Relaxed surfaces of Zr2Mo2C3 (C2/m)

Miller indices refer to the conventional cell with roughly a = 11.0 Å, b = 3.2 Å, c = 5.5 Å, beta = 107.9°. A slab's termination, or an adsorbate's site, needn't be the most stable one. Unless it was free, the lattice is the bulk crystal's, which may come from another functional.

A (31-1) slab (15 C, 10 Mo and 10 Zr atoms), relaxed in r2SCAN:
35
Lattice="6.3549 0 0 2.4508 6.1801 0 0 0 24.8677" pbc="T T F"
C 2.812 3.031 7.729
C 6.056 3.101 7.68
C 2.526 6.167 7.682
Zr 4.543 1.418 7.809
Mo 1.179 1.711 7.807
Zr 4.365 4.672 7.816
Mo 7.684 4.492 8.053
Mo 5.94 3.137 9.869
Zr 0.308 0.068 10.119
C 4.744 1.47 10.08
Zr 2.855 2.874 10.14
C 7.564 4.541 10.111
C 4.388 4.568 10.062
Mo 6 5.975 10.307
Mo 4.301 4.63 12.176
Zr 5.02 1.511 12.441
C 3.125 2.942 12.434
Zr 7.584 4.372 12.427
C 5.937 6.009 12.43
C 2.764 6.055 12.438
Mo 1.949 1.253 12.692
Mo 2.7 6.089 14.561
Zr 3.395 3.009 14.728
Zr 5.942 5.815 14.749
C 1.862 1.315 14.806
C 5.041 1.342 14.757
C 7.861 4.413 14.788
Mo 6.665 2.747 14.999
Mo 4.921 1.391 16.815
Zr 1.884 1.212 17.052
C 3.438 2.853 17.139
Mo 5.071 4.172 17.061
Zr 8.062 4.465 17.059
C 6.549 2.782 17.188
C 6.175 5.896 17.185

A (101) slab (15 C, 10 Mo and 10 Zr atoms), relaxed in r2SCAN:
35
Lattice="3.2037 0 0 0 13.7533 0 0 0 23.6975" pbc="T T F"
C 1.602 8.779 7.546
C 1.602 1.789 7.572
Zr 0 10.612 7.632
C 1.602 12.215 7.647
Mo 0 3.076 7.73
Mo 0 7.512 7.765
Zr 0 0.088 7.935
Zr 1.602 5.362 9.567
C 0 3.652 9.691
C 0 7.129 9.659
Mo 1.602 2.24 9.78
Mo 1.602 11.929 9.837
C 0 10.552 9.853
Zr 1.602 8.869 9.969
Zr 0 0.303 11.739
C 1.602 2.022 11.849
C 1.602 5.418 11.798
Mo 0 6.839 11.754
Mo 0 10.957 11.943
C 1.602 12.378 11.899
Zr 0 3.741 11.959
Zr 1.602 8.928 13.729
C 0 7.245 13.844
Mo 1.602 1.803 13.918
Mo 1.602 5.867 13.861
C 0 0.391 14.006
C 0 10.668 14.038
Zr 1.602 12.435 14.131
Zr 0 3.955 15.762
Mo 0 10.285 15.932
Mo 0 0.967 15.968
C 1.602 2.254 16.125
C 1.602 5.581 16.05
Zr 0 7.184 16.065
C 1.602 9.018 16.152
